Relaxed structures: amorphous SiO2/HfO2 with an oxide layer of 50% Ag and 50% La

Each slab has the added oxide between SiO2 below and HfO2 above. Learned potentials melted, quenched and relaxed it. DFT then relaxed only its middle, for up to 12 steps.

A slab (Ag4Hf24La4O104Si24), relaxed in r2SCAN:
160
Lattice="10.5 0 0 0 10.5 0 0 0 29" pbc="T T F"
O 7.792 6.409 5.41
O 9.318 0.576 5.524
O 5.131 6.697 5.518
O 0.735 9.336 5.548
O 4.4 3.028 5.6
O 6.5 4.325 5.563
O 9.634 3.344 5.694
O 7.236 1.981 5.849
O 1.735 3.892 5.785
O 2.828 7.731 5.807
O 10.344 5.91 5.901
Si 6.416 5.857 5.985
Si 8.843 1.992 6.184
Si 5.953 2.95 6.165
O 9.013 8.357 6.163
Si 0.259 4.372 6.304
Si 9.833 9.723 6.26
Si 9.035 6.769 6.365
Si 2.049 9.017 6.405
Si 3.193 3.701 6.513
O 2.794 10.474 6.512
Si 3.943 6.858 6.62
O 3.531 5.275 6.994
O 3.059 2.506 7.636
O 6.294 5.914 7.614
O 9.304 1.963 7.753
O 5.747 2.725 7.754
Si 2.815 0.906 7.865
O 0.318 4.396 7.932
O 8.743 6.346 7.938
O 4.352 7.884 7.857
O 1.593 8.544 7.888
O 9.842 10.011 7.86
Si 10.226 0.905 8.587
O 1.346 0.961 8.556
Si 7.461 5.685 8.716
O 3.918 0.04 8.75
O 7.516 4.09 9.033
Si 4.217 8.953 9.104
Si 6.218 3.134 9.25
Si 0.503 5.022 9.424
O 1.195 6.49 9.397
Si 1.481 8.074 9.438
O 5.624 8.873 9.885
O 7.062 6.61 9.966
O 2.968 8.429 10.042
O 9.685 0.705 10.085
O 6.393 1.852 10.218
O 5.319 4.168 10.172
O 9.557 5.168 10.157
O 1.4 4.039 10.374
O 0.398 8.866 10.367
O 8.217 8.948 10.396
Si 6.869 8.098 10.56
Si 9.575 9.742 10.799
Si 5.914 4.38 11.681
Si 9.11 4.992 11.72
Si 5.878 1.472 11.755
O 7.515 4.587 11.839
O 4.512 0.685 11.851
Si 1.19 3.442 11.889
O 1.402 1.868 12.131
O 6.5 7.797 12.125
O 10.048 3.735 12.233
O 7.094 0.654 12.434
O 5.037 5.581 12.372
O 9.531 10.057 12.376
O 5.601 2.988 12.492
O 9.309 6.358 12.499
Si 5.265 7.13 12.946
La 2.675 0.063 12.991
O 1.95 4.143 13.139
O 4.022 8.097 13.223
Si 8.305 0.078 13.379
O 8.767 1.331 14.305
O 7.931 9.307 14.284
La 8.255 7.004 14.353
O 5.766 6.836 14.481
La 0.129 2.67 14.574
La 3.909 4.025 14.576
O 1.002 0.467 14.683
O 3.873 1.582 14.719
O 9.863 4.897 15.033
O 2.774 6.406 15.167
Hf 4.15 7.807 15.421
O 3.076 9.494 15.432
Hf 0.897 5.864 15.71
O 10.05 7.599 15.707
O 5.596 4.276 16.057
O 5.618 9.261 16.105
Hf 4.665 0.558 16.182
O 1.838 4.046 16.152
Ag 8.332 0.417 16.283
Hf 1.512 10.431 16.488
O 6.275 1.5 16.876
O 0.79 1.734 17.125
O 4.531 7.298 17.448
O 3.182 0.392 17.585
O 0.65 6.484 17.587
O 7.664 6.909 17.562
Hf 9.567 7.901 17.63
Hf 6.038 3.375 17.686
O 4.089 2.677 17.82
O 0.378 9.401 17.756
Ag 9.374 2.572 17.882
Hf 6.219 8.564 17.927
O 8.114 9.389 17.904
Hf 2.063 3.136 18.03
O 7.925 4.062 18.361
O 2.789 4.955 18.77
O 5.331 9.984 18.902
O 0.449 3.965 18.974
O 5.664 4.954 19.052
Ag 7.813 0.625 19.241
Hf 7.532 5.797 19.239
Hf 4.174 6.326 19.193
Hf 4.272 1.141 19.308
Hf 0.973 5.804 19.394
Ag 0.311 0.207 19.455
O 9.494 6.911 19.58
O 6.05 7.378 19.724
O 2.469 2.031 19.799
O 5.905 2.18 19.756
O 2.453 7.275 19.831
O 0.715 0.86 21.428
O 4.212 0.861 21.428
O 7.713 0.862 21.43
O 0.715 6.112 21.42
O 4.215 6.113 21.42
O 7.716 6.113 21.421
O 0.715 3.387 21.618
O 4.211 3.387 21.615
O 7.713 3.389 21.617
O 0.714 8.639 21.617
O 4.219 8.64 21.617
O 7.718 8.642 21.614
Hf 2.463 2.27 21.91
Hf 5.962 2.273 21.907
Hf 9.463 2.272 21.909
Hf 2.467 7.524 21.9
Hf 5.968 7.524 21.901
Hf 9.465 7.524 21.903
Hf 0.716 4.86 23.005
Hf 4.214 4.86 23.003
Hf 7.714 4.861 23.005
Hf 0.715 10.107 23.012
Hf 4.217 10.108 23.011
Hf 7.716 10.108 23.011
O 2.462 0.901 23.386
O 5.96 0.905 23.384
O 9.466 0.903 23.384
O 2.465 3.711 23.435
O 5.962 3.715 23.429
O 9.463 3.713 23.432
O 2.463 6.153 23.373
O 5.965 6.156 23.375
O 9.467 6.154 23.377
O 2.467 8.958 23.43
O 5.97 8.961 23.433
O 9.463 8.959 23.436

A slab (Ag4Hf24La4O104Si24), relaxed in r2SCAN:
160
Lattice="10.5 0 0 0 10.5 0 0 0 29" pbc="T T F"
O 3.676 7.601 5.244
O 3.082 10.198 5.377
O 2.122 2.226 5.54
O 2.661 4.949 5.534
O 5.307 5.463 5.459
O 0.123 4.007 5.735
Si 3.829 6.07 5.84
O 5.762 9.239 5.75
Si 4.127 9.036 5.923
O 0.396 0.261 5.968
O 7.866 4.524 5.992
O 7.292 7.121 5.984
O 8.358 9.813 6.047
Si 1.979 0.696 6.116
O 8.884 2.026 6.093
Si 1.704 3.715 6.097
Si 6.698 5.622 6.339
Si 9.169 3.607 6.417
Si 7.172 8.71 6.416
Si 9.377 0.523 6.545
O 3.804 6.419 7.423
O 4.008 9.13 7.539
O 2.336 0.606 7.711
O 1.901 3.538 7.699
O 6.119 5.39 7.891
O 9.402 3.874 8.003
O 7.287 8.563 8.05
O 9.405 0.626 8.172
O 8.967 6.445 8.286
Si 3.455 10.267 8.535
Si 4.685 5.792 8.614
Si 9.754 5.168 8.908
O 0.86 5.498 8.96
Si 8.414 7.812 8.961
O 4.608 0.813 9.057
Si 2.046 4.297 9.089
O 3.617 4.682 9.213
Si 8.833 0.172 9.613
O 9.28 9.067 9.554
O 7.217 0.451 9.806
O 4.882 6.759 9.872
O 3.035 9.407 9.888
Ag 1.762 7.489 9.961
Si 5.719 0.911 10.258
O 1.638 3.326 10.291
O 7.586 7.296 10.253
O 9.386 4.812 10.443
O 9.589 1.032 10.742
O 5.574 2.407 10.823
O 2.652 0.981 11.1
O 10.447 7.027 11.383
Si 3.466 10.115 11.364
O 5.101 10.356 11.369
Si 4.643 6.325 11.457
Si 2.106 2.417 11.554
O 5.217 4.835 11.643
Si 9.695 5.66 11.822
Si 7.407 7.292 11.837
O 3.153 6.606 11.911
Si 4.988 3.296 12.093
O 5.804 7.273 12.206
Si 9.845 1.368 12.338
O 3.339 3.151 12.281
O 8.186 6.008 12.426
O 0.803 2.136 12.464
O 7.914 8.62 12.601
O 3.135 9.328 12.69
O 9.995 10.336 12.946
O 8.757 2.177 13.147
O 10.494 5.039 13.074
La 1.361 7.76 13.112
O 5.706 2.859 13.409
Si 8.864 9.416 13.714
La 5.492 8.886 14.224
Ag 1.622 4.193 14.266
O 7.735 10.212 14.506
O 9.816 8.43 14.562
Ag 8.98 4.724 14.662
La 7.144 2.037 14.861
O 4.795 6.67 15.014
O 5.241 0.493 15.075
O 1.639 7.008 15.171
O 3.363 4.354 15.544
O 7.039 4.412 15.603
O 3.45 9.323 15.967
Si 4.126 0.291 16.206
Hf 3.075 6.257 16.191
O 6.892 8.07 16.247
Hf 6.265 6.133 16.268
O 3.19 1.592 16.358
La 0.12 8.844 16.788
Ag 0.045 3.881 17.177
Hf 3.688 3.309 17.272
O 8.611 2.669 17.446
O 5.544 2.407 17.488
O 4.511 7.243 17.531
O 8.007 5.551 17.599
O 8.676 10.456 17.59
O 2.18 4.866 17.666
O 5.251 4.93 17.659
O 4.948 10.328 17.659
O 1.806 7.461 17.781
O 1.748 10.152 17.879
Hf 7.317 9.035 18.008
Hf 7.055 3.702 18.065
Hf 3.338 8.897 18.241
O 9.072 7.996 18.308
O 3.374 2.217 19.02
O 0.195 2.283 18.974
Hf 8.924 1.256 19.13
O 6.72 7.516 19.243
Hf 5.268 1.17 19.283
Hf 1.87 6.081 19.309
Hf 8.538 6.359 19.315
Hf 1.646 1.013 19.354
Hf 5.061 6.29 19.357
O 7.06 2.267 19.526
O 10.418 5.505 19.646
O 6.814 10.231 19.635
O 3.509 4.971 19.836
O 6.906 4.986 19.802
O 3.42 7.528 19.757
O 3.534 10.261 19.81
O 10.402 10.397 19.843
O 1.689 0.972 21.436
O 5.189 0.975 21.43
O 8.68 0.974 21.432
O 1.691 6.224 21.44
O 5.194 6.226 21.442
O 8.683 6.225 21.444
O 1.694 3.695 21.629
O 5.191 3.698 21.634
O 8.689 3.698 21.632
O 1.693 8.945 21.632
O 5.195 8.944 21.635
O 8.691 8.944 21.632
Hf 3.442 4.811 21.923
Hf 6.94 4.814 21.926
Hf 10.442 4.811 21.921
Hf 3.444 10.058 21.916
Hf 6.942 10.06 21.916
Hf 10.441 10.059 21.917
Hf 1.692 2.222 23.019
Hf 5.19 2.22 23.019
Hf 8.688 2.224 23.018
Hf 1.693 7.474 23.024
Hf 5.194 7.473 23.028
Hf 8.691 7.475 23.028
O 3.444 0.924 23.389
O 6.937 0.927 23.39
O 10.434 0.927 23.389
O 3.439 3.367 23.448
O 6.94 3.369 23.448
O 10.443 3.368 23.441
O 3.442 6.177 23.398
O 6.939 6.178 23.406
O 10.443 6.177 23.395
O 3.443 8.619 23.446
O 10.442 8.62 23.446
O 6.945 8.622 23.45

A slab (Ag4Hf24La4O104Si24), relaxed in r2SCAN:
160
Lattice="10.5 0 0 0 10.5 0 0 0 29" pbc="T T F"
O 2.317 4.683 5.157
O 10.159 4.002 5.319
O 4.77 3.497 5.35
O 4.715 6.122 5.427
O 7.372 3.883 5.709
Si 3.841 4.795 5.749
O 1.594 2.268 5.931
Si 1.159 3.825 5.945
O 6.919 7.622 5.961
O 6.469 1.469 6.182
Si 6.066 3.047 6.233
O 2.811 0.039 6.303
Si 8.874 3.632 6.271
O 8.157 9.908 6.304
Si 5.41 7.195 6.437
O 4.389 8.449 6.505
O 8.982 2.022 6.564
O 9.612 7.793 6.718
Si 8.081 8.376 6.845
Si 7.846 0.887 6.86
Si 2.26 1.358 7.079
Si 3.17 9.232 7.196
O 3.602 4.779 7.348
O 1.856 8.238 7.363
O 1.033 4.197 7.532
O 8.996 4.578 7.593
O 5.712 3.369 7.805
Si 0.318 7.854 7.838
O 3.384 2.216 7.892
O 5.585 6.609 7.952
O 1.217 0.791 8.182
Si 4.162 3.597 8.291
O 7.768 0.681 8.445
Si 10.361 4.846 8.446
O 7.567 8.204 8.404
O 0.245 6.421 8.612
O 3.718 9.927 8.573
O 10.392 9.069 8.815
Si 6.716 6.98 9.041
Si 0.53 10.437 9.404
O 7.54 5.675 9.475
O 5.587 1.092 9.578
O 7.555 2.97 9.748
Si 7.162 1.397 9.781
Si 4.236 0.256 9.888
O 4.131 3.848 9.866
O 9.814 4.321 9.908
O 10.018 0.867 10.177
Si 8.165 4.391 10.234
O 5.956 7.456 10.377
O 1.616 9.795 10.49
O 3.313 1.391 10.609
Si 3.28 2.979 11.013
O 1.799 3.529 11.026
O 4.59 9.636 11.001
O 7.494 0.973 11.346
Ag 5.082 5.395 11.562
Si 5.541 8.482 11.551
La 10.467 2.416 11.769
O 7.97 4.498 11.816
Si 1.305 9.408 12.03
O 6.862 9.094 12.218
O 0.036 8.433 12.305
O 4.054 3.39 12.395
O 4.841 7.523 12.635
Si 7.221 0.1 12.709
O 2.589 8.741 12.747
O 2.699 6.061 12.814
O 0.908 0.267 12.867
Ag 6.339 3.299 12.867
Si 3.345 7.435 13.347
Ag 8.655 5.818 13.365
O 5.962 0.791 13.528
O 1.762 2.538 13.609
O 9.366 2.99 13.694
O 8.489 10.44 13.669
Hf 2.685 4.338 13.845
Hf 9.798 8.965 14.056
Hf 1.588 0.946 14.711
O 3.529 0.475 14.766
O 0.813 4.623 14.823
O 9.281 7.26 14.806
O 3.543 7.47 14.925
Si 5.15 0.615 14.974
Si 10.153 3.461 15.004
O 4.035 4.529 15.132
O 0.755 9.605 15.207
Ag 7.299 2.982 15.479
O 5.584 9.76 15.731
O 0.223 2.09 15.783
O 5.409 1.93 15.889
O 9.081 4.108 16.034
La 2.952 9.057 16.494
La 5.089 5.91 16.744
La 10.292 6.037 16.717
O 1.98 0.83 17.413
O 1.653 7.381 17.397
O 7.235 7.66 17.446
O 7.069 0.696 17.69
O 1.118 3.945 17.733
O 6.422 3.908 17.707
O 4.565 8.025 17.705
Hf 6.084 9.288 17.684
Hf 0.309 2.045 17.918
Hf 5.547 2.097 18.006
O 4.551 0.148 18.33
O 3.789 5.223 18.292
O 9.879 0.299 18.393
O 8.914 5.553 18.53
O 9.118 2.647 18.95
O 9.91 7.899 18.901
O 3.886 2.544 19.039
Hf 7.739 4.146 19.23
Hf 2.491 4.16 19.164
Hf 8.049 7.345 19.239
Hf 2.855 0.731 19.255
Hf 8.255 0.735 19.294
Hf 1.279 7.656 19.261
O 7.109 9.315 19.606
O 1.424 2.211 19.721
O 1.839 9.495 19.732
O 6.691 2.264 19.771
O 6.755 5.86 19.845
O 1.405 5.767 19.853
O 2.766 0.598 21.422
O 8.018 0.591 21.43
O 2.764 4.099 21.426
O 8.015 4.096 21.429
O 2.76 7.606 21.424
O 8.012 7.595 21.428
O 0.241 0.598 21.617
O 5.492 0.597 21.622
O 0.239 4.099 21.618
O 5.492 4.098 21.623
O 0.236 7.6 21.617
O 5.487 7.598 21.62
Hf 1.357 2.349 21.907
Hf 6.607 2.347 21.916
Hf 6.604 5.849 21.914
Hf 1.353 5.851 21.908
Hf 1.356 9.349 21.906
Hf 6.605 9.347 21.913
Hf 4.019 0.596 23.007
Hf 9.274 0.595 23.009
Hf 4.02 4.097 23.01
Hf 9.272 4.096 23.011
Hf 4.017 7.599 23.008
Hf 9.27 7.597 23.01
O 2.728 2.35 23.379
O 5.168 2.347 23.436
O 7.981 2.349 23.385
O 10.421 2.346 23.43
O 5.165 5.848 23.436
O 7.978 5.849 23.384
O 10.418 5.848 23.433
O 2.724 5.853 23.379
O 5.168 9.345 23.436
O 7.978 9.346 23.386
O 10.42 9.348 23.433
O 2.727 9.354 23.38

A slab (Ag4Hf24La4O104Si24), relaxed in r2SCAN:
160
Lattice="10.5 0 0 0 10.5 0 0 0 29" pbc="T T F"
O 1.498 8.148 5.166
O 4.139 8.991 5.295
O 9.318 9.075 5.267
O 6.758 9.815 5.535
O 3.448 6.298 5.585
Si 2.994 7.885 5.769
Si 0.307 8.926 5.957
O 0.81 10.486 6.06
Si 5.265 9.789 6.221
Si 8.231 9.89 6.194
O 5.073 0.924 6.396
O 8.931 0.849 6.585
O 4.364 3.748 6.626
O 0.397 2.699 6.838
Si 3.603 5.219 6.846
Si 0.012 1.104 6.948
Si 4.455 2.186 7.233
O 2.082 4.79 7.277
O 2.952 1.601 7.431
O 2.825 8.132 7.376
O 10.45 8.149 7.375
O 5.263 8.869 7.599
O 8.076 9.159 7.627
Si 1.056 3.74 7.946
O 4.382 6.175 7.954
O 8.307 6.559 8.046
Si 4.171 7.804 8.235
Si 9.045 8.014 8.205
O 0.596 0.721 8.446
O 5.297 2.321 8.632
O 6.665 4.502 8.747
Si 2.056 1.378 8.764
O 10.365 4.466 8.753
O 1.803 2.925 9.163
Si 7.326 5.936 9.231
Si 5.971 3.382 9.627
O 3.991 8.247 9.771
O 9.277 8.222 9.819
O 6.343 6.924 9.905
O 2.84 0.64 9.953
Si 9.973 4.816 10.294
O 8.434 5.267 10.272
O 4.717 3.887 10.569
O 6.992 2.67 10.713
O 0.1 6.218 10.982
O 10.352 3.583 11.238
Si 9.544 7.451 11.208
Si 3.689 8.471 11.289
O 2.095 8.26 11.429
Si 2.893 0.73 11.553
Ag 9.861 1.468 11.921
O 3.95 10.009 11.952
O 1.421 0.225 12.112
O 3.256 2.204 12.114
Si 4.302 3.477 12.058
O 8.303 7.009 12.198
O 10.168 8.639 12.196
Si 7.141 2.886 12.323
O 4.405 7.544 12.416
Si 1.176 9.108 12.438
O 7.897 4.283 12.685
O 3.745 4.854 12.766
O 5.602 3.008 12.905
O 7.893 1.708 13.112
Si 7.761 5.817 13.135
Ag 0.519 3.837 13.151
Si 4.525 6.178 13.302
O 6.134 5.983 13.476
O 1.701 8.856 13.945
O 8.385 6.016 14.615
Ag 8.616 8.452 14.72
O 4.021 6.59 14.786
La 4.608 9.239 14.817
O 9.811 0.076 14.959
O 2.011 1.184 14.974
O 1.228 3.921 15.101
O 5.369 0.971 15.247
La 7.955 1.154 15.428
Hf 1.07 9.968 15.584
Si 2.035 2.635 15.652
O 3.642 3.15 15.709
La 1.687 6.505 15.758
O 6.513 8.555 15.871
Si 5.051 2.355 15.978
O 6.341 3.341 15.956
La 6.588 6.035 16.048
O 0.049 8.178 16.082
O 2.89 8.821 16.209
O 1.728 2.43 17.259
O 4.906 2.139 17.646
O 8.166 2.087 17.624
Ag 10.125 3.618 17.648
O 7.981 4.873 17.687
O 1.913 5.082 17.661
O 8.315 7.422 17.738
O 1.051 10.216 17.654
O 4.947 7.39 17.774
O 8.377 9.972 17.809
O 4.967 4.699 17.902
O 4.923 9.943 17.88
O 1.473 7.587 18.03
Hf 10.05 8.598 18.085
Hf 6.676 8.696 18.122
Hf 6.697 3.382 18.203
Hf 3.222 3.557 18.188
Hf 3.287 8.587 18.238
Hf 8.443 0.851 19.336
Hf 1.282 0.845 19.356
Hf 4.878 0.775 19.391
O 10.17 1.914 19.424
Hf 8.427 6.006 19.357
Hf 1.368 6.059 19.422
Hf 4.964 6.077 19.438
O 3.096 1.944 19.455
O 6.596 1.922 19.628
O 6.671 7.202 19.6
O 10.091 7.218 19.555
O 3.244 7.148 19.695
O 10.175 4.771 19.803
O 3.098 9.921 19.777
O 6.639 9.911 19.81
O 10.153 9.897 19.81
O 3.141 4.627 19.873
O 6.673 4.636 19.873
O 1.401 0.557 21.501
O 4.886 0.55 21.495
O 8.406 0.552 21.5
O 1.403 5.807 21.495
O 4.902 5.803 21.499
O 8.384 5.806 21.5
O 1.396 3.284 21.698
O 4.895 3.274 21.682
O 8.391 3.279 21.688
O 1.401 8.53 21.688
O 4.899 8.526 21.69
O 8.403 8.53 21.698
Hf 3.149 4.397 21.979
Hf 6.641 4.399 21.983
Hf 10.143 4.395 21.981
Hf 3.15 9.647 21.981
Hf 6.649 9.641 21.979
Hf 10.153 9.649 21.987
Hf 1.397 1.811 23.084
Hf 4.893 1.81 23.076
Hf 8.394 1.813 23.079
Hf 1.401 7.063 23.078
Hf 4.898 7.059 23.083
Hf 8.397 7.059 23.084
O 6.644 0.519 23.443
O 10.146 5.769 23.447
O 3.145 0.519 23.456
O 10.151 0.521 23.458
O 3.151 2.961 23.507
O 6.641 2.959 23.507
O 10.139 2.96 23.506
O 3.151 5.77 23.45
O 6.643 5.767 23.461
O 3.148 8.211 23.509
O 6.648 8.209 23.51
O 10.153 8.209 23.51

A slab (Ag4Hf24La4O104Si24), relaxed in r2SCAN:
160
Lattice="10.5 0 0 0 10.5 0 0 0 29" pbc="T T F"
O 9.98 6.447 5.099
O 8.835 9.25 5.119
O 1.002 4.284 5.445
O 8.344 1.584 5.526
Si 9.176 7.733 5.737
O 8.813 4.104 5.84
O 4.013 0.08 5.9
O 3.7 4.014 5.862
Si 10.143 5.045 5.939
O 7.734 7.048 5.929
O 5.351 8.254 5.893
Si 8.335 0.041 6.048
O 2.123 1.965 5.965
O 6.27 3.27 6.111
Si 2.203 3.553 6.27
O 1.362 9.98 6.324
Si 7.845 2.907 6.361
O 6.756 10.362 6.388
O 5.545 5.747 6.48
Si 5.262 9.753 6.516
Si 2.582 0.539 6.553
Si 6.294 7.138 6.61
Si 5.084 4.227 6.679
O 10.095 8.07 7.034
O 9.394 0.018 7.303
Si 0.196 9.522 7.389
O 10.331 5.324 7.541
O 1.98 3.914 7.859
O 7.871 2.614 7.976
O 4.989 9.603 8.103
O 2.798 0.661 8.152
O 4.756 4.007 8.248
O 6.611 7.559 8.158
Si 0.583 4.335 8.588
O 10.26 2.956 8.761
O 0.914 9.46 8.838
Si 5.962 8.723 9.085
Si 8.774 2.679 9.299
Si 2.058 10.469 9.419
O 7.177 9.638 9.616
Si 4.832 3.98 9.849
O 0.921 5.065 9.984
O 8.556 1.334 10.155
O 8.48 3.984 10.216
O 2.77 6.936 10.188
O 3.134 9.57 10.164
O 5.166 8.075 10.339
O 5.089 2.458 10.392
O 1.437 0.985 10.496
O 3.46 4.447 10.549
O 6.035 4.91 10.453
Si 7.749 0.077 10.779
Si 2.261 5.527 10.813
Si 3.602 8.182 10.78
Si 7.361 4.46 11.306
O 6.502 0.606 11.709
O 8.701 9.719 11.746
Si 5.757 2.064 11.822
Si 1.491 1.196 12.123
O 6.954 3.121 12.126
O 7.964 5.505 12.328
Ag 10.399 4.339 12.372
O 1.972 5.557 12.376
O 3.36 8.252 12.372
O 1.632 2.739 12.465
O 2.745 0.306 12.688
O 0.133 0.635 12.812
Ag 9.196 6.992 12.925
O 4.849 2.022 13.127
Si 9.503 10.028 13.145
Si 3.288 9.489 13.434
O 10.22 8.642 13.614
La 3.293 3.983 13.678
O 4.783 9.428 14.115
O 8.527 0.034 14.317
Ag 6.804 6.313 14.438
La 6.309 0.63 14.591
O 2.447 9.257 14.792
O 5.288 4.481 14.932
O 1.666 3.87 15.23
O 7.945 3.927 15.3
Si 6.439 3.9 15.919
La 0.377 8.682 15.919
La 10.098 4.268 16.019
Hf 4.13 8.6 16.07
O 6.044 2.299 16.156
O 5.482 7.195 16.165
O 9.649 6.574 16.421
O 2.372 7.405 16.428
Ag 2.738 2.942 16.742
O 5.017 10.322 16.688
O 6.484 4.76 17.354
O 0.047 10.353 17.759
O 10.419 2.73 17.858
Hf 5.813 1.22 18.012
O 7.593 10.368 17.962
O 4.078 8.065 18.138
O 4.143 2.365 18.163
O 7.519 2.395 18.219
Hf 5.654 6.49 18.192
O 0.507 7.919 18.249
Hf 2.279 6.756 18.288
O 7.488 7.483 18.252
O 0.812 5.343 18.425
O 3.735 5.385 18.438
Hf 9.371 6.676 18.409
Hf 9.153 1.13 18.465
O 8.995 4.963 19.338
Hf 0.341 3.721 19.542
Hf 4.105 3.736 19.608
Hf 7.354 3.808 19.629
Hf 7.416 9.091 19.599
Hf 0.505 9.393 19.63
O 2.28 10.31 19.602
O 5.606 10.351 19.566
O 5.831 5.091 19.779
Hf 3.941 9.265 19.77
O 2.195 3.076 20.04
O 9.209 10.373 20.017
O 5.737 2.519 20.121
O 9.235 2.521 20.146
O 2.304 7.734 20.111
O 5.725 7.829 20.099
O 9.23 7.86 20.104
O 0.469 3.743 21.755
O 3.968 3.741 21.758
O 7.472 3.746 21.76
O 0.474 8.992 21.767
O 3.983 8.995 21.766
O 7.478 8.997 21.77
O 0.474 1.218 21.949
O 3.974 1.219 21.956
O 7.474 1.222 21.962
O 0.474 6.471 21.953
O 3.974 6.472 21.953
O 7.474 6.473 21.96
Hf 2.223 2.337 22.24
Hf 5.723 2.337 22.246
Hf 9.225 2.337 22.243
Hf 2.225 7.587 22.248
Hf 5.725 7.589 22.252
Hf 9.226 7.591 22.253
Hf 0.472 5.001 23.338
Hf 3.97 5.002 23.339
Hf 7.472 5.002 23.344
Hf 0.476 10.255 23.345
Hf 3.975 10.253 23.347
Hf 7.476 10.255 23.351
O 2.221 3.712 23.708
O 5.721 3.712 23.713
O 9.223 3.713 23.712
O 2.228 8.963 23.717
O 5.726 8.965 23.722
O 9.226 8.964 23.725
O 2.222 0.905 23.771
O 5.722 0.904 23.776
O 9.229 0.906 23.773
O 2.223 6.151 23.769
O 5.72 6.151 23.775
O 9.225 6.152 23.773

A slab (Ag4Hf24La4O104Si24), relaxed in r2SCAN:
160
Lattice="10.5 0 0 0 10.5 0 0 0 29" pbc="T T F"
O 6.786 10.088 5.284
O 1.712 0.873 5.412
O 9.535 0.22 5.489
O 4.285 0.281 5.477
O 4.627 8.132 5.543
O 7.779 2.079 5.843
O 3.583 2.873 5.836
O 4.343 5.45 5.791
O 2.183 6.984 5.858
Si 5.308 9.598 5.894
Si 8.001 0.454 6.022
Si 3.167 1.306 6.045
Si 0.483 0.132 6.224
O 9.868 6.897 6.168
Si 3.774 6.914 6.255
O 8.024 4.979 6.435
O 0.832 9.074 6.497
Si 4.42 4.039 6.618
Si 0.841 7.464 6.646
Si 7.532 3.424 6.767
O 5.934 3.531 6.825
Si 8.569 6.41 7.057
O 7.524 7.674 7.299
O 5.565 9.463 7.491
O 3.092 1.121 7.65
O 7.997 10.326 7.551
O 0.487 0.898 7.67
O 3.866 6.94 7.899
O 8.294 2.97 8.118
O 3.903 4.361 8.133
Si 7.041 9.083 8.053
O 1.005 6.893 8.17
Si 1.804 0.98 8.615
O 9.058 6.115 8.568
Ag 4.954 1.539 8.867
Si 3.947 5.738 9.006
Si 10.445 6.496 9.373
O 2.361 10.149 9.407
O 5.399 5.52 9.638
O 6.88 9.091 9.597
O 1.622 2.166 9.659
Si 7.82 3.002 9.721
O 6.514 2.17 10.016
O 2.931 5.896 10.239
O 0.481 5.234 10.253
O 9.136 2.344 10.437
O 7.656 4.533 10.385
O 10.324 7.75 10.422
O 10.129 10.316 10.766
Si 6.423 5.497 10.876
O 4.542 9.191 10.945
Si 3.054 9.926 10.882
Si 6.151 8.649 10.961
O 6.576 7.102 11.084
Si 1.817 5.206 11.227
Si 1.903 2.158 11.272
Si 9.654 1.222 11.45
Si 0.267 8.954 11.427
O 3.027 0.964 11.534
O 2.336 3.678 11.584
O 1.915 9.007 11.598
O 7.096 9.382 11.995
O 0.543 1.814 12.088
O 5.946 4.983 12.344
O 8.47 1.008 12.557
O 1.54 5.976 12.605
O 10.217 8.874 12.937
Ag 8.188 3.531 13.16
Si 7.418 10.405 13.172
O 5.93 0.223 13.725
Ag 2.997 7.188 13.721
O 5.581 7.25 13.727
Si 6.355 5.814 13.769
O 7.979 5.833 13.811
O 8.168 9.559 14.348
La 10.262 5.902 14.465
Si 9.82 9.419 14.475
O 10.052 3.608 14.77
O 10.293 0.414 14.889
O 5.825 4.778 14.963
O 7.662 2.173 15.055
Hf 5.534 8.964 15.065
La 5.478 2.132 15.184
O 10.382 8.22 15.382
O 3.654 8.46 15.383
Hf 9.529 2.082 15.783
Ag 4.258 5.827 15.951
O 6.667 7.811 16.068
O 5.868 0.107 16.329
O 0.93 5.615 16.426
La 1.754 8.142 17.014
O 0.431 2.596 17.396
O 5.715 2.536 17.485
O 8.393 2.385 17.601
O 2.982 2.752 17.629
La 6.981 4.585 17.643
O 0.492 10.068 17.624
O 3.067 6.049 17.706
O 8.587 6.358 17.661
O 8.357 9.807 17.732
O 3.102 10.106 17.686
Hf 1.73 4.42 17.799
Hf 7.288 8.005 17.902
Hf 6.835 0.778 18.086
Hf 1.712 1.057 18.143
O 5.878 6.652 18.395
O 5.97 9.35 18.65
O 0.312 7.875 19.045
O 0.27 4.564 19.137
Hf 4.365 2.753 19.21
Hf 9.732 9.75 19.22
Hf 9.553 2.715 19.265
Hf 4.245 6.109 19.346
Hf 9.643 6.289 19.341
Hf 4.206 9.838 19.33
O 5.441 4.392 19.366
O 5.451 1.073 19.53
O 0.293 1.088 19.607
O 8.243 0.993 19.745
O 2.918 4.437 19.715
O 8.31 4.416 19.707
O 3.354 7.995 19.709
O 2.946 1.065 19.79
O 8.336 7.992 19.779
O 4.182 2.744 21.419
O 9.433 2.74 21.415
O 4.182 6.243 21.418
O 9.431 6.239 21.416
O 4.182 9.741 21.418
O 9.431 9.738 21.416
O 1.653 2.74 21.614
O 6.904 2.739 21.613
O 1.654 6.242 21.613
O 6.903 6.239 21.611
O 1.654 9.742 21.613
O 6.903 9.74 21.611
Hf 2.766 0.991 21.902
Hf 8.016 0.99 21.898
Hf 2.767 4.493 21.902
Hf 8.017 4.49 21.898
Hf 2.768 7.992 21.901
Hf 8.016 7.99 21.898
Hf 0.179 2.739 23.002
Hf 5.431 2.74 23.003
Hf 0.179 6.239 23.001
Hf 5.43 6.239 23.002
Hf 0.18 9.739 23.002
Hf 5.43 9.739 23.003
O 1.325 0.989 23.426
O 4.133 0.993 23.376
O 6.575 0.989 23.424
O 9.382 0.992 23.373
O 1.323 4.49 23.424
O 4.133 4.496 23.378
O 6.575 4.489 23.424
O 9.383 4.491 23.374
O 1.325 7.99 23.426
O 4.133 7.992 23.377
O 6.576 7.989 23.422
O 9.382 7.99 23.373
